Relaxed surfaces of Sr5Mn5O13 (P4/m)

Miller indices refer to the conventional cell with roughly a = 8.6 Å, c = 3.8 Å. A slab's termination, or an adsorbate's site, needn't be the most stable one. Unless it was free, the lattice is the bulk crystal's, which may come from another functional.

A (100) slab (20 Mn, 52 O and 20 Sr atoms), relaxed in r2SCAN:
92
Lattice="7.5996 0 0 0 8.6039 0 0 0 32.6078" pbc="T T F"
Sr 3.8 8.573 8.073
O 3.8 2.483 8.187
O 0 2.93 8.322
Mn 1.865 2.562 8.509
Mn 5.735 2.561 8.51
O 2.032 6.791 8.695
O 5.567 6.79 8.695
Sr 0 5.229 9.495
O 1.941 0.791 9.595
O 5.659 0.791 9.594
Sr 3.8 5.22 9.644
O 1.945 3.669 10.24
O 5.655 3.669 10.24
Mn 1.864 7.664 10.203
Mn 5.735 7.664 10.203
O 0 7.778 10.549
O 3.8 7.81 10.534
Sr 0 1.835 10.958
Sr 3.8 1.874 11.059
O 1.904 6.118 11.361
O 5.696 6.118 11.361
O 0 4.304 11.951
Mn 1.892 4.292 12
O 3.8 4.313 12.043
Mn 5.708 4.292 12
O 1.883 2.511 12.656
O 5.717 2.511 12.656
Sr 0 6.727 12.995
Sr 3.8 6.743 12.995
O 0 0.738 13.414
O 3.8 0.765 13.436
Mn 1.894 0.856 13.676
Mn 5.706 0.856 13.676
O 1.877 4.967 13.811
O 5.723 4.968 13.81
Sr 0 3.318 14.435
Sr 3.8 3.328 14.447
O 1.903 7.774 14.474
O 5.696 7.774 14.474
O 1.889 1.83 15.455
O 5.711 1.83 15.455
O 3.8 5.755 15.543
Mn 1.9 5.984 15.451
Mn 5.7 5.984 15.451
O 0 5.777 15.567
Sr 3.8 0.008 16.3
Sr 0 8.596 16.308
O 3.8 2.827 17.041
O 0 2.849 17.065
Mn 1.9 2.62 17.157
Mn 5.7 2.62 17.157
O 1.911 6.774 17.153
O 5.688 6.774 17.153
O 1.897 0.83 18.134
O 5.703 0.83 18.134
Sr 0 5.276 18.16
Sr 3.8 5.286 18.173
O 1.923 3.637 18.797
O 5.676 3.636 18.797
Mn 1.906 7.748 18.932
Mn 5.694 7.748 18.931
O 0 7.839 19.172
O 3.8 7.866 19.193
Sr 0 1.861 19.612
Sr 3.8 1.877 19.613
O 1.917 6.093 19.952
O 5.683 6.093 19.952
O 0 4.291 20.565
Mn 1.908 4.312 20.608
Mn 5.691 4.312 20.608
O 3.8 4.3 20.657
O 1.896 2.486 21.247
O 5.703 2.486 21.247
Sr 0 6.73 21.548
Sr 3.8 6.768 21.65
O -0.001 0.794 22.074
O 3.799 0.826 22.058
Mn 1.936 0.94 22.405
Mn 5.664 0.94 22.405
O 1.855 4.935 22.368
O 5.745 4.935 22.368
Sr 0 3.384 22.964
O 1.859 7.813 23.013
O 5.74 7.813 23.014
Sr 3.8 3.375 23.113
O 1.768 1.813 23.913
O 5.832 1.814 23.913
Mn 1.935 6.042 24.099
Mn 5.664 6.043 24.098
O 3.8 5.674 24.286
O 0 6.121 24.421
Sr 0 0.031 24.535

A (110) slab (20 Mn, 52 O and 20 Sr atoms), relaxed in r2SCAN:
92
Lattice="7.5996 0 0 0 12.1677 0 0 0 26.5859" pbc="T T F"
O 0 4.634 7.675
O 3.8 4.634 7.675
Mn 1.9 4.933 7.903
Mn 5.7 4.933 7.903
Sr 0 11.161 8.067
Sr 3.8 11.161 8.067
O 1.9 0.721 8.479
O 5.7 0.721 8.479
O 1.9 6.733 8.539
O 5.7 6.733 8.539
O 0 8.736 8.766
O 3.8 8.736 8.766
Mn 1.9 8.519 8.946
Mn 5.7 8.519 8.946
Sr 0 2.44 9.196
Sr 3.8 2.44 9.196
O 1.9 10.461 9.438
O 5.7 10.461 9.438
O 1.9 4.077 9.554
O 5.7 4.077 9.554
Mn 1.9 0.035 10.247
Mn 5.7 0.035 10.247
Sr 0 6.189 10.201
Sr 3.8 6.189 10.201
O 0 0.015 10.251
O 3.8 0.015 10.251
O 1.9 1.736 11.045
O 5.7 1.736 11.045
O 1.9 8.019 10.973
O 5.7 8.019 10.973
Sr 0 9.742 11.305
Sr 3.8 9.742 11.305
Mn 1.9 3.631 11.481
Mn 5.7 3.631 11.481
O 0 3.516 11.719
O 3.8 3.516 11.719
O 1.9 11.383 12.001
O 5.7 11.383 12.001
O 1.9 5.372 12.118
O 5.7 5.372 12.118
Sr 0 1.021 12.688
Sr 3.8 1.021 12.688
Mn 1.9 7.332 12.705
Mn 5.7 7.332 12.705
O 0 7.554 12.795
O 3.8 7.554 12.795
O 0 10.698 13.791
O 3.8 10.698 13.791
Sr 0 5.063 13.898
Sr 3.8 5.063 13.898
Mn 1.9 10.92 13.881
Mn 5.7 10.92 13.881
O 1.9 0.712 14.468
O 5.7 0.712 14.468
O 1.9 6.869 14.585
O 5.7 6.869 14.585
O 0 2.568 14.867
O 3.8 2.568 14.867
Mn 1.9 2.453 15.105
Mn 5.7 2.453 15.105
Sr 0 8.51 15.281
Sr 3.8 8.51 15.281
O 1.9 4.348 15.541
O 5.7 4.348 15.541
O 1.9 10.233 15.613
O 5.7 10.233 15.613
Mn 1.9 6.049 16.339
Mn 5.7 6.049 16.339
O 0 6.069 16.335
O 3.8 6.069 16.335
Sr 0 12.063 16.385
Sr 3.8 12.063 16.385
O 1.9 2.006 17.032
O 5.7 2.006 17.032
O 1.9 7.791 17.148
O 5.7 7.791 17.148
Sr 0 3.644 17.39
Sr 3.8 3.644 17.39
Mn 1.9 9.732 17.64
Mn 5.7 9.732 17.64
O 0 9.516 17.819
O 3.8 9.516 17.819
O 1.9 11.519 18.047
O 5.7 11.519 18.047
O 1.9 5.363 18.107
O 5.7 5.363 18.107
Sr 0 7.091 18.518
Sr 3.8 7.091 18.518
Mn 1.9 1.151 18.683
Mn 5.7 1.151 18.683
O 0 1.45 18.911
O 3.8 1.45 18.911

A (001) slab (20 Mn, 52 O and 20 Sr atoms, net moment 1.8 μB), relaxed in r2SCAN with the first 46 atoms held:
92
Lattice="8.6039 0 0 0 8.6039 0 0 0 28.6993" pbc="T T F"
O 6.769 0.837 11.5
Mn 2.621 0.859 11.5
O 0.837 1.835 11.5
O 3.651 2.509 11.5
Mn 7.744 2.621 11.5
O 6.094 3.651 11.5
Mn 4.302 4.302 11.5
O 2.509 4.953 11.5
Mn 0.859 5.983 11.5
O 4.953 6.094 11.5
O 7.767 6.769 11.5
Mn 5.983 7.744 11.5
O 1.835 7.767 11.5
Sr 0 0 13.4
O 2.847 0.76 13.4
Sr 5.285 1.863 13.4
O 7.844 2.847 13.4
Sr 1.863 3.319 13.4
O 4.302 4.302 13.4
Sr 6.741 5.285 13.4
O 0.76 5.757 13.4
Sr 3.319 6.741 13.4
O 5.757 7.844 13.4
O 6.769 0.837 15.3
Mn 2.621 0.859 15.3
O 0.837 1.835 15.3
O 3.651 2.509 15.3
Mn 7.744 2.621 15.3
O 6.094 3.651 15.3
Mn 4.302 4.302 15.3
O 2.509 4.953 15.3
Mn 0.859 5.983 15.3
O 4.953 6.094 15.3
O 7.767 6.769 15.3
Mn 5.983 7.744 15.3
O 1.835 7.767 15.3
Sr 0 0 17.199
O 2.847 0.76 17.199
Sr 5.285 1.863 17.199
O 7.844 2.847 17.199
Sr 1.863 3.319 17.199
O 4.302 4.302 17.199
Sr 6.741 5.285 17.199
O 0.76 5.757 17.199
Sr 3.319 6.741 17.199
O 5.757 7.844 17.199
O 3.506 2.517 7.604
O 6.087 3.506 7.604
Mn 4.302 4.302 7.574
O 2.517 5.098 7.604
O 5.098 6.087 7.604
O 6.708 0.719 7.699
O 0.719 1.895 7.699
O 7.885 6.708 7.699
O 1.895 7.885 7.699
Mn 2.381 1.067 7.773
Mn 7.537 2.381 7.773
Mn 1.067 6.223 7.773
Mn 6.223 7.537 7.773
Sr 5.161 1.851 9.534
Sr 1.851 3.443 9.534
Sr 6.753 5.161 9.534
Sr 3.443 6.753 9.534
O 2.851 0.785 9.599
O 7.819 2.851 9.599
O 0.785 5.753 9.599
O 5.753 7.819 9.599
Sr 0 0 9.677
O 4.302 4.302 9.662
O 6.758 0.844 19.108
Mn 2.643 0.864 19.126
O 0.844 1.846 19.108
Mn 7.739 2.643 19.126
Mn 0.864 5.961 19.126
O 7.76 6.758 19.108
Mn 5.961 7.739 19.126
O 1.846 7.76 19.108
O 3.688 2.497 19.153
O 6.107 3.688 19.153
Mn 4.302 4.302 19.183
O 2.497 4.916 19.153
O 4.916 6.107 19.153
Sr 0 0 20.705
Sr 5.269 1.793 20.934
Sr 1.793 3.335 20.934
Sr 6.811 5.269 20.934
Sr 3.335 6.811 20.934
O 2.747 0.786 21.016
O 7.818 2.747 21.016
O 0.786 5.857 21.016
O 5.857 7.818 21.016
O 4.302 4.302 21.075

A (310) slab (40 Mn, 104 O and 40 Sr atoms), relaxed in r2SCAN:
184
Lattice="7.5996 0 0 0 27.2079 0 0 0 26.3113" pbc="T T F"
O 5.7 9.412 7.973
O 5.7 3.834 8.064
O 5.7 12.364 8.113
O 5.7 17.836 8.094
O 1.9 17.872 8.079
O 1.9 12.445 8.187
O 1.9 25.559 8.259
O 5.7 25.554 8.267
O 3.815 21.716 8.769
O 7.584 21.716 8.769
O 0.08 5.517 8.895
O 3.72 5.517 8.895
Mn 5.7 10.862 8.911
Sr 3.815 13.648 8.926
Sr 7.585 13.648 8.926
Mn 5.7 5.325 9.002
Sr 0.003 24.403 8.956
Sr 3.797 24.403 8.956
Mn 1.9 27.169 9.01
Mn 5.7 27.161 9.018
O 3.803 0.131 9.066
O 7.596 0.131 9.066
O 3.848 16.22 9.06
O 7.551 16.22 9.06
Mn 1.9 16.417 9.085
Sr 0.028 18.902 9.093
Sr 3.772 18.902 9.093
Mn 1.9 21.701 9.139
Mn 1.9 5.562 9.209
Mn 1.9 11.027 9.191
Mn 5.7 16.503 9.187
Mn 5.7 21.695 9.151
Sr 3.895 2.753 9.32
Sr 7.504 2.753 9.32
Sr 3.902 8.35 9.259
Sr 7.497 8.35 9.259
O 3.802 10.937 9.349
O 7.597 10.937 9.349
O 1.9 7.09 10.228
O 5.7 6.96 10.288
O 5.7 14.747 10.264
O 1.9 14.762 10.269
O 5.7 20.286 10.303
O 1.9 1.342 10.381
O 5.7 1.345 10.422
O 1.9 20.299 10.366
O 1.9 23.205 10.401
O 5.7 23.194 10.402
O 1.9 4.102 10.477
O 1.9 9.63 10.608
O 5.7 4.166 10.711
O 5.7 9.616 10.697
O 5.7 17.45 10.73
O 1.9 17.503 10.851
O 3.803 24.79 11.508
O 7.596 24.79 11.508
O 0.004 13.352 11.584
O 3.796 13.352 11.584
Sr 3.838 5.557 11.666
Sr 7.562 5.557 11.666
Mn 1.9 13.54 11.716
Mn 5.7 13.544 11.719
Sr 0.018 16.092 11.681
Sr 3.782 16.092 11.681
Mn 1.9 24.548 11.724
Mn 5.7 24.536 11.732
Sr 0.002 0.181 11.84
Sr 3.798 0.181 11.84
Mn 1.9 2.737 11.835
O 0.001 8.139 11.821
O 3.799 8.139 11.821
Mn 1.9 8.196 11.82
Mn 5.7 8.167 11.828
Mn 1.9 19.048 11.813
Mn 5.7 19.056 11.822
Mn 5.7 2.76 11.917
Sr 0.012 21.777 11.896
Sr 3.788 21.777 11.896
O 0.009 2.924 12.027
O 3.791 2.924 12.027
Sr 3.82 10.775 11.972
Sr 7.579 10.775 11.972
O 3.809 18.919 11.981
O 7.591 18.919 11.981
O 5.7 6.639 13.028
O 1.9 6.657 12.95
O 5.7 26.046 12.995
O 1.9 26.06 12.957
O 1.9 12.181 13.062
O 5.7 12.182 13.072
O 5.7 15.005 13.143
O 5.7 20.37 13.14
O 1.9 14.996 13.172
O 1.9 20.36 13.169
O 1.9 23.183 13.238
O 5.7 23.185 13.249
O 1.9 1.519 13.282
O 1.9 9.32 13.314
O 5.7 1.501 13.36
O 5.7 9.306 13.354
O 3.809 5.234 14.283
O 7.59 5.234 14.283
O 0.009 16.447 14.331
O 3.791 16.447 14.331
Sr 0.021 24.591 14.338
Sr 3.779 24.591 14.338
Mn 1.9 5.398 14.393
Sr 3.811 13.589 14.415
Sr 7.589 13.589 14.415
O 3.801 0.019 14.489
O 7.598 0.019 14.489
Mn 5.7 5.421 14.475
Sr 3.802 7.977 14.47
Sr 7.598 7.977 14.47
Mn 1.9 16.311 14.49
Mn 5.7 16.318 14.499
Mn 1.9 27.199 14.483
Mn 5.7 27.17 14.49
Sr 0.038 2.601 14.644
Sr 3.762 2.601 14.644
Mn 1.9 10.83 14.579
Mn 5.7 10.818 14.586
Sr 3.818 19.274 14.63
Sr 7.582 19.274 14.63
Mn 1.9 21.822 14.593
Mn 5.7 21.826 14.595
O 3.804 22.015 14.726
O 7.595 22.015 14.726
O 0.003 10.575 14.803
O 3.797 10.575 14.803
O 5.7 17.864 15.459
O 1.9 3.992 15.599
O 1.9 17.915 15.582
O 1.9 25.751 15.613
O 5.7 25.736 15.701
O 5.7 4.056 15.833
O 1.9 6.813 15.889
O 5.7 6.817 15.929
O 1.9 12.173 15.907
O 5.7 12.162 15.908
O 5.7 15.069 15.947
O 1.9 1.198 16.021
O 1.9 15.082 16.009
O 1.9 20.62 16.047
O 5.7 20.604 16.041
O 5.7 1.068 16.082
Sr 0.095 5.405 16.99
Sr 3.704 5.405 16.99
O 0.003 24.43 16.961
O 3.797 24.43 16.961
Mn 5.7 2.596 17.101
Mn 1.9 18.864 17.125
Mn 5.7 24.34 17.119
Sr 0.103 27.016 17.051
Sr 3.697 27.016 17.051
O 0.003 8.026 17.247
O 3.796 8.026 17.247
Mn 1.9 13.672 17.16
Mn 5.7 13.666 17.17
Sr 3.827 16.465 17.219
Sr 7.573 16.465 17.219
Mn 5.7 18.95 17.225
Mn 1.9 2.833 17.308
Mn 1.9 8.205 17.293
Mn 5.7 8.196 17.302
O 0.048 19.146 17.251
O 3.752 19.146 17.251
O 3.88 2.641 17.415
O 7.519 2.641 17.415
Sr 3.803 10.964 17.354
Sr 7.597 10.964 17.354
Sr 0.015 21.719 17.385
Sr 3.785 21.719 17.385
Mn 1.9 24.505 17.401
O 0.014 13.65 17.541
O 3.785 13.65 17.541
O 1.9 9.812 18.041
O 5.7 9.807 18.05
O 5.7 22.921 18.123
O 1.9 4.324 18.246
O 1.9 17.532 18.219
O 5.7 17.495 18.233
O 1.9 23.001 18.198
O 1.9 25.955 18.338

A (120) slab (30 Mn, 78 O and 30 Sr atoms), relaxed in r2SCAN with the first 52 atoms held:
138
Lattice="7.5996 0 0 0 19.2389 0 0 0 27.0069" pbc="T T F"
O 0 5.801 11.548
O 3.8 5.801 11.548
O 1.9 7.725 11.611
O 5.7 7.725 11.611
O 1.9 3.92 11.739
O 5.7 3.92 11.739
O 0 1.641 11.801
O 3.8 1.641 11.801
Mn 1.9 1.888 11.814
Mn 5.7 1.888 11.814
Mn 1.9 5.789 11.795
Mn 5.7 5.789 11.795
O 0 9.619 11.831
Mn 1.9 9.619 11.831
O 3.8 9.619 11.831
Mn 5.7 9.619 11.831
Mn 1.9 17.351 11.847
Mn 5.7 17.351 11.847
Mn 1.9 13.45 11.866
Mn 5.7 13.45 11.866
O 1.9 15.319 11.922
O 5.7 15.319 11.922
O 0 17.598 11.86
O 3.8 17.598 11.86
O 1.9 11.514 12.05
O 5.7 11.514 12.05
O 0 13.438 12.113
O 3.8 13.438 12.113
Sr 0 7.65 13.572
Sr 3.8 7.65 13.572
O 1.9 1.832 13.683
O 5.7 1.832 13.683
O 1.9 9.4 13.725
O 5.7 9.4 13.725
Sr 0 15.573 13.709
Sr 3.8 15.573 13.709
Sr 0 3.848 13.754
Sr 3.8 3.848 13.754
O 1.9 5.863 13.826
O 5.7 5.863 13.826
Sr 0 11.361 13.8
Sr 3.8 11.361 13.8
O 1.9 17.534 13.784
O 5.7 17.534 13.784
Sr 0 0.046 13.936
Sr 3.8 0.046 13.936
O 0 13.497 15.396
O 3.8 13.497 15.396
O 1.9 15.421 15.459
O 5.7 15.421 15.459
O 1.9 11.615 15.587
O 5.7 11.615 15.587
O 3.716 17.626 7.482
O 0.128 1.811 7.848
O 5.907 19.198 7.826
O 3.778 1.777 7.855
Mn 5.752 1.882 7.859
O 0.006 9.7 7.923
O 3.803 9.706 7.923
O 0.001 13.302 7.949
Mn 5.464 17.434 7.945
Mn 1.946 2.134 7.961
Mn 5.719 5.642 7.987
Mn 1.92 5.722 8.026
Mn 1.905 9.407 8.034
Mn 5.707 9.37 8.014
O 3.763 13.368 7.966
Mn 5.693 13.664 8.019
O 5.74 15.611 8.046
Mn 2.109 17.169 8.045
O 5.722 3.782 8.116
Mn 1.872 13.569 8.072
O 1.911 7.586 8.226
O 5.712 7.552 8.202
O 1.779 15.435 8.161
O 1.932 3.92 8.282
O 0.011 5.716 8.313
O 3.828 5.721 8.313
Sr 3.864 0.083 9.759
Sr 7.546 0.084 9.792
O 1.913 1.58 9.942
Sr 3.859 3.657 9.878
Sr 7.583 3.659 9.875
Sr 3.815 7.789 9.864
Sr 7.598 7.788 9.864
O 1.9 9.897 9.938
O 5.7 9.873 9.941
O 1.892 13.311 9.904
O 5.691 13.363 9.899
O 1.852 17.54 9.883
O 5.707 1.705 9.987
Sr 3.812 11.529 10.006
Sr 7.583 11.534 10.009
Sr 3.853 15.315 9.979
Sr 7.538 15.37 9.974
O 5.697 17.437 9.959
O 0 1.939 15.715
O 3.799 1.939 15.714
O 1.9 3.807 15.682
O 5.7 3.807 15.68
Mn 1.9 5.814 15.713
Mn 5.7 5.814 15.713
O 0 6.058 15.718
O 3.8 6.058 15.718
O 0 9.34 15.654
O 3.8 9.34 15.654
Mn 1.9 9.572 15.686
Mn 5.7 9.572 15.685
Mn 1.9 13.504 15.667
Mn 5.7 13.504 15.666
O 0.001 17.323 15.715
Mn 1.9 17.32 15.734
O 3.799 17.323 15.717
Mn 5.7 17.321 15.727
Mn 1.9 1.944 15.763
Mn 5.699 1.944 15.756
O 1.9 19.219 15.829
O 5.7 19.22 15.828
Sr 3.801 3.903 17.4
Sr 7.598 3.902 17.4
Sr 0.001 11.64 17.356
Sr 3.799 11.64 17.356
Sr 3.801 15.34 17.385
Sr 7.598 15.34 17.385
O 1.9 9.481 17.548
O 5.7 9.481 17.548
Sr 3.803 19.228 17.461
Sr 7.597 19.228 17.461
O 1.9 1.985 17.63
O 5.7 1.985 17.628
O 1.9 5.94 17.635
O 5.7 5.938 17.635
Sr 0 7.698 17.61
Sr 3.8 7.698 17.61
O 1.9 17.199 17.588
O 5.7 17.201 17.587
O 1.9 13.482 17.677
O 5.7 13.483 17.674

A (130) slab (40 Mn, 104 O and 40 Sr atoms), relaxed in r2SCAN:
184
Lattice="7.5996 0 0 0 27.2079 0 0 0 25.7605" pbc="T T F"
O 0 2.256 7.583
O 3.8 2.256 7.583
Mn 1.9 1.892 7.741
Mn 5.7 1.892 7.741
O 1.9 13.565 7.96
O 5.7 13.565 7.96
Sr 0 15.457 7.981
Sr 3.8 15.457 7.981
O 1.9 0.112 8.229
O 5.7 0.112 8.229
Sr 0 11.847 8.258
Sr 3.8 11.847 8.258
Mn 1.9 25.388 8.361
Mn 5.7 25.388 8.361
O 1.9 10.121 8.606
O 5.7 10.121 8.606
Mn 1.9 21.68 8.73
Mn 5.7 21.68 8.73
O 0 25.5 8.668
O 3.8 25.5 8.668
O 0 21.685 8.756
O 3.8 21.685 8.756
O 1.9 23.602 8.781
O 5.7 23.602 8.781
O 1.9 19.744 8.91
O 5.7 19.744 8.91
O 0 17.757 9.015
O 3.8 17.757 9.015
O 1.9 6.298 9.071
O 5.7 6.298 9.071
Sr 0 8.176 9.112
Sr 3.8 8.176 9.112
Mn 1.9 17.981 9.267
Mn 5.7 17.981 9.267
Sr 0 4.367 9.44
Sr 3.8 4.367 9.44
O 1.9 16.013 9.354
O 5.7 16.013 9.354
O 1.9 2.709 9.581
O 5.7 2.709 9.581
Sr 0 0.574 9.8
Sr 3.8 0.574 9.8
O 0 13.75 9.88
O 3.8 13.75 9.88
Mn 1.9 14.017 9.861
Mn 5.7 14.017 9.861
O 0 10.573 10.447
O 3.8 10.573 10.447
Sr 0 23.616 10.433
Sr 3.8 23.616 10.433
Mn 1.9 10.363 10.477
Mn 5.7 10.363 10.477
Sr 0 20.026 10.669
Sr 3.8 20.026 10.669
O 1.9 8.369 10.883
O 5.7 8.369 10.883
Mn 1.9 6.487 10.954
Mn 5.7 6.487 10.954
O 1.9 21.676 10.978
O 5.7 21.676 10.978
O 1.9 18.135 11.11
O 5.7 18.135 11.11
O 0 6.552 11.234
O 3.8 6.552 11.234
O 1.9 4.643 11.408
O 5.7 4.643 11.408
O 0 2.736 11.467
Mn 1.9 2.689 11.456
O 3.8 2.736 11.467
Mn 5.7 2.689 11.456
O 1.9 0.824 11.557
O 5.7 0.824 11.557
Sr 0 16.34 11.551
Sr 3.8 16.34 11.551
O 1.9 14.299 11.711
O 5.7 14.299 11.711
O 0 26.112 11.838
O 3.8 26.112 11.838
Mn 1.9 26.095 12.043
Mn 5.7 26.095 12.043
Sr 0 12.599 12.29
Sr 3.8 12.599 12.29
O 1.9 24.26 12.261
O 5.7 24.26 12.261
O 1.9 10.815 12.351
O 5.7 10.815 12.351
Sr 0 8.888 12.632
Sr 3.8 8.888 12.632
Mn 1.9 22.287 12.689
Mn 5.7 22.287 12.689
O 0 22.146 12.829
O 3.8 22.146 12.829
O 0 18.666 12.932
O 3.8 18.666 12.932
Sr 0 4.716 13.128
Sr 3.8 4.716 13.128
Mn 1.9 18.525 13.071
Mn 5.7 18.525 13.071
O 1.9 2.789 13.409
O 5.7 2.789 13.409
Sr 0 1.005 13.47
Sr 3.8 1.005 13.47
O 1.9 16.552 13.5
O 5.7 16.552 13.5
Mn 1.9 14.717 13.717
Mn 5.7 14.717 13.717
O 0 14.7 13.923
O 3.8 14.7 13.923
O 1.9 26.513 14.05
O 5.7 26.513 14.05
O 1.9 12.78 14.203
O 5.7 12.78 14.203
Sr 0 24.471 14.21
Sr 3.8 24.471 14.21
O 0 10.868 14.293
Mn 1.9 10.915 14.305
O 3.8 10.868 14.293
Mn 5.7 10.915 14.305
O 1.9 8.961 14.352
O 5.7 8.961 14.352
O 0 7.052 14.526
O 3.8 7.052 14.526
O 1.9 22.677 14.651
O 5.7 22.677 14.651
Mn 1.9 7.117 14.807
Mn 5.7 7.117 14.807
O 1.9 19.136 14.782
O 5.7 19.136 14.782
O 1.9 5.235 14.878
O 5.7 5.235 14.878
Sr 0 20.786 15.091
Sr 3.8 20.786 15.091
O 0 3.031 15.314
O 3.8 3.031 15.314
Mn 1.9 3.241 15.283
Mn 5.7 3.241 15.283
Sr 0 17.195 15.328
Sr 3.8 17.195 15.328
Mn 1.9 26.795 15.899
Mn 5.7 26.795 15.899
O 0 27.062 15.88
O 3.8 27.062 15.88
Sr 0 13.03 15.96
Sr 3.8 13.03 15.96
O 1.9 10.895 16.179
O 5.7 10.895 16.179
Sr 0 9.236 16.32
Sr 3.8 9.236 16.32
O 1.9 24.798 16.407
O 5.7 24.798 16.407
Mn 1.9 22.83 16.494
Mn 5.7 22.83 16.494
Sr 0 5.428 16.648
Sr 3.8 5.428 16.648
O 1.9 7.306 16.69
O 5.7 7.306 16.69
O 0 23.055 16.745
O 3.8 23.055 16.745
O 1.9 21.067 16.851
O 5.7 21.067 16.851
O 1.9 17.21 16.979
O 5.7 17.21 16.979
O 0 19.127 17.004
Mn 1.9 19.132 17.03
O 3.8 19.127 17.004
Mn 5.7 19.132 17.03
O 0 15.312 17.093
O 3.8 15.312 17.093
O 1.9 3.483 17.154
O 5.7 3.483 17.154
Mn 1.9 15.424 17.399
Mn 5.7 15.424 17.399
Sr 0 1.757 17.503
Sr 3.8 1.757 17.503
O 1.9 13.491 17.531
O 5.7 13.491 17.531
O 1.9 0.039 17.801
O 5.7 0.039 17.801
Sr 0 25.355 17.78
Sr 3.8 25.355 17.78
Mn 1.9 11.712 18.019
Mn 5.7 11.712 18.019
O 0 11.348 18.177
O 3.8 11.348 18.177

A (310) slab (40 Mn, 104 O and 40 Sr atoms), relaxed in r2SCAN:
184
Lattice="7.5996 0 0 0 27.2079 0 0 0 26.255" pbc="T T F"
O 1.9 6.75 7.969
O 5.7 6.75 7.969
O 1.9 9.673 8.146
O 5.7 9.673 8.146
O 1.9 15 8.057
O 5.7 14.999 8.057
O 1.9 22.862 8.252
O 5.7 22.863 8.252
O 0 2.615 8.714
O 3.8 2.615 8.714
O 0 18.988 8.741
O 3.8 18.988 8.741
Sr 0 10.832 8.944
Sr 3.8 10.832 8.944
Sr 0 21.704 8.901
Sr 3.8 21.704 8.901
Mn 1.9 2.761 8.964
Mn 5.7 2.761 8.964
Mn 1.9 8.152 8.952
Mn 5.7 8.152 8.952
Sr 0 16.176 9.011
Sr 3.8 16.176 9.011
Mn 1.9 24.493 8.972
Mn 5.7 24.493 8.972
O 0 24.694 8.968
O 3.8 24.694 8.968
Sr 0 5.694 9.092
Sr 3.8 5.694 9.092
O 0 13.485 9.116
O 3.8 13.485 9.116
Mn 1.9 18.978 9.119
Mn 5.7 18.979 9.119
Mn 1.9 13.721 9.215
Mn 5.7 13.721 9.214
Sr 0 0.045 9.42
Sr 3.8 0.045 9.42
O 0 8.303 9.407
O 3.8 8.303 9.407
O 1.9 17.474 10.158
O 5.7 17.474 10.158
O 1.9 4.312 10.274
O 5.7 4.312 10.274
O 1.9 12.028 10.284
O 5.7 12.028 10.284
O 1.9 20.464 10.339
O 5.7 20.464 10.339
O 1.9 25.844 10.372
O 5.7 25.844 10.372
O 1.9 1.374 10.512
O 5.7 1.374 10.512
O 1.9 6.954 10.684
O 5.7 6.954 10.684
O 1.9 14.686 10.718
O 5.7 14.686 10.717
O 0 22.049 11.434
O 3.8 22.049 11.434
Sr 0 2.871 11.561
Sr 3.8 2.871 11.561
Mn 1.9 5.45 11.737
Mn 5.7 5.45 11.737
O 0 10.673 11.656
O 3.8 10.673 11.656
Sr 0 13.337 11.723
Sr 3.8 13.337 11.723
Mn 1.9 21.868 11.673
Mn 5.7 21.868 11.673
O 0 5.437 11.803
O 3.8 5.437 11.803
Mn 1.9 10.809 11.754
Mn 5.7 10.809 11.754
Mn 1.9 16.319 11.753
Mn 5.7 16.319 11.753
Sr 0 19.16 11.834
Sr 3.8 19.16 11.834
Mn 1.9 0.06 11.882
Mn 5.7 0.06 11.882
Sr 0 8.017 11.938
Sr 3.8 8.017 11.938
O 0 16.131 11.908
O 3.8 16.131 11.908
Sr 0 24.688 11.874
Sr 3.8 24.688 11.874
O 0 0.224 12.009
O 3.8 0.224 12.009
O 1.9 23.316 12.888
O 5.7 23.316 12.888
O 1.9 3.916 12.954
O 5.7 3.916 12.954
O 1.9 17.636 13.048
O 5.7 17.636 13.048
O 1.9 9.478 13.099
O 5.7 9.478 13.099
O 1.9 12.293 13.207
O 5.7 12.293 13.207
O 1.9 20.451 13.156
O 5.7 20.45 13.156
O 1.9 26.013 13.301
O 5.7 26.013 13.301
O 1.9 6.612 13.367
O 5.7 6.612 13.367
O 0 2.497 14.246
O 3.8 2.497 14.246
O 0 13.797 14.347
O 3.8 13.797 14.347
Sr 0 21.912 14.317
Sr 3.8 21.912 14.317
Mn 1.9 2.66 14.373
Mn 5.7 2.66 14.373
Sr 0 5.241 14.381
Sr 3.8 5.241 14.381
Sr 0 10.769 14.421
Sr 3.8 10.769 14.421
Mn 1.9 13.61 14.502
Mn 5.7 13.61 14.502
Sr 0 16.591 14.532
Sr 3.8 16.591 14.532
Mn 1.9 19.119 14.501
Mn 5.7 19.119 14.501
O 0 24.492 14.452
Mn 1.9 24.479 14.518
O 3.8 24.492 14.452
Mn 5.7 24.479 14.518
Mn 1.9 8.061 14.582
Mn 5.7 8.061 14.582
O 0 19.256 14.599
O 3.8 19.256 14.599
Sr 0 27.057 14.694
Sr 3.8 27.057 14.694
O 0 7.88 14.821
O 3.8 7.88 14.821
O 1.9 15.243 15.537
O 5.7 15.242 15.538
O 1.9 22.975 15.571
O 5.7 22.975 15.571
O 1.9 1.347 15.743
O 5.7 1.347 15.743
O 1.9 4.085 15.883
O 5.7 4.085 15.883
O 1.9 9.465 15.916
O 5.7 9.465 15.916
O 1.9 17.9 15.972
O 5.7 17.9 15.971
O 1.9 25.617 15.981
O 5.7 25.617 15.981
O 1.9 12.454 16.097
O 5.7 12.454 16.097
Sr 0 2.676 16.835
Sr 3.8 2.676 16.835
O 0 21.626 16.848
O 3.8 21.626 16.848
Mn 1.9 16.208 17.04
Mn 5.7 16.208 17.041
Mn 1.9 10.95 17.136
Mn 5.7 10.95 17.136
O 0 16.444 17.139
O 3.8 16.444 17.139
Sr 0 13.753 17.244
Sr 3.8 13.753 17.244
Sr 0 24.235 17.163
Sr 3.8 24.235 17.163
O 0 5.235 17.287
O 3.8 5.235 17.287
Mn 1.9 5.435 17.283
Mn 5.7 5.435 17.283
Sr 0 19.097 17.311
Sr 3.8 19.097 17.311
Mn 1.9 21.776 17.303
Mn 5.7 21.776 17.303
Mn 1.9 27.167 17.291
Mn 5.7 27.167 17.291
Sr 0 8.225 17.354
Sr 3.8 8.225 17.354
O 0 0.106 17.541
O 3.8 0.106 17.541
O 0 10.941 17.514
O 3.8 10.941 17.514
O 1.9 7.066 18.003
O 5.7 7.066 18.003
O 1.9 20.255 18.109
O 5.7 20.255 18.109
O 1.9 14.929 18.198
O 5.7 14.929 18.198
O 1.9 23.178 18.286
O 5.7 23.178 18.286
